Relaxed structures: bilayer HfNbS4

The layers stand free in vacuum.

The bilayer (2 Hf, 2 Nb and 8 S atoms), relaxed in r2SCAN+rVV10:
12
Lattice="3.4854 0 0 0 6.0837 0 0 0 25.92" pbc="T T F"
S 0 1.954 8.513
S 1.743 5.066 8.525
Hf 1.743 3.01 10.001
Nb 0 6.05 10.014
S 1.743 0.963 11.492
S 0 4.065 11.497
S 0 2.051 14.428
S 1.743 5.033 14.423
Hf 0 0.003 15.919
Nb 1.743 3.047 15.906
S 1.743 1.06 17.407
S 0 4.032 17.395

One layer alone (1 Hf, 1 Nb and 4 S atoms), relaxed in r2SCAN+rVV10:
6
Lattice="3.4854 0 0 0 6.0837 0 0 0 25.92" pbc="T T F"
S 0 2.055 14.43
S 1.743 5.032 14.421
Hf 0 0.003 15.913
Nb 1.743 3.045 15.913
S 1.743 1.058 17.405
S 0 4.034 17.396
